Crystal record: Fr2AgBiBr6 (Fm-3m)

This crystal was built from Fr2AgBiCl6 (Fm-3m; itself a constructed crystal) by replacing Cl by Br.

Method
We optimised the atoms and lattice with plane-wave r2SCAN in our DFT code, keeping the symmetry. We then ran the hybrid HSE06 (VASP) on the result. For comparison we relaxed it with PBEsol (our DFT code).

Computing times, on virtual CPUs of a shared AMD EPYC server
Method | k-points | One run
r2SCAN (our DFT code) | 4×4×4 | 38 s on 1 CPU
PBEsol (our DFT code) | 4×4×4 | 22 s on 1 CPU
r2SCAN+D3(BJ)-ATM (our DFT code) | 4×4×4 | 23 s on 1 CPU
HSE06 (VASP) | 2×2×2 | not given
PBE0-1/3 (our DFT code) | 2×2×2 | 68 s on 1 CPU
HSE06+BSE (VASP) | 5×5×5 | not given
One run is the wall time to compute the 10-atom cell from scratch, at fixed geometry with those k-points, plus any analysis of its bands, orbitals and charges, which differs between methods. The time of a method with +BSE in its name includes its semilocal bands and screening, but not the run whose gap it borrows.

Spin-orbit coupling is left out of the properties listed below, though the crystal holds Bi. The formation energy's elemental references include the Br2 molecule.

Structure
data_Fr2AgBiBr6
_symmetry_space_group_name_H-M 'Fm-3m'
_symmetry_Int_Tables_number 225
_cell_length_a 11.382
_cell_length_b 11.382
_cell_length_c 11.382
_cell_angle_alpha 90
_cell_angle_beta 90
_cell_angle_gamma 90
loop_
_atom_site_label
_atom_site_fract_x
_atom_site_fract_y
_atom_site_fract_z
Br1 0 0 0.2485
Ag1 0 0 0
Bi1 0 0 0.5
Fr1 0.25 0.25 0.25

Ag has 6 Br at 2.83 Å; Bi has 6 Br at 2.86 Å.

Properties
Property | Method and value
Band gap (eV) | r2SCAN gives 1.69, HSE06 gives 2.19, PBEsol gives 1.10
Formation energy (eV/atom) | r2SCAN gives −1.403, PBEsol gives −1.235
Volume per atom (Å³) | r2SCAN gives 36.86, PBEsol gives 35.25
Mean static permittivity | r2SCAN gives 11.6, PBEsol gives 13.6
Bulk modulus (GPa) | PBEsol gives 27
Harmonic-mean electron mass (m_e) | r2SCAN gives 0.295, PBEsol gives 0.276

In r2SCAN the gap is indirect; the valence edge is mainly Br p and Ag d; the conduction edge is mainly Bi p and Ag s. PBE0-1/3 typically makes a semiconductor's gap 1.1 eV too wide. The hybrid PBE0-1/3 in our DFT code disagrees on the band gap, giving 3.38 eV. Excitons were added by the Bethe-Salpeter equation (HSE06+BSE, in VASP), on r2SCAN bands moved rigidly to the gap of HSE06. In tests, such excitons' binding energies lay 10 to 90% above those of published calculations. The ions are held still. In a polar crystal their screening weakens the real binding, at times severalfold if it is well under 1 eV. The equation's k-mesh and limited bands can put its refractive index 5% off, or 10% near the absorption edge. HSE06's gap is often 1 to 3 eV too narrow in a wide-gap crystal, and about 1 eV in a thin film, which puts the excitons too low by as much, and an index up to 15% too high. In HSE06+BSE, the lowest direct exciton's binding energy is 0.44 eV and the mean refractive index at 589 nm is 2.53. The binding energy counts from the smallest direct gap, and that exciton is dark or weak.

Stability
At 0 K, r2SCAN finds no imaginary vibration at the zone centre.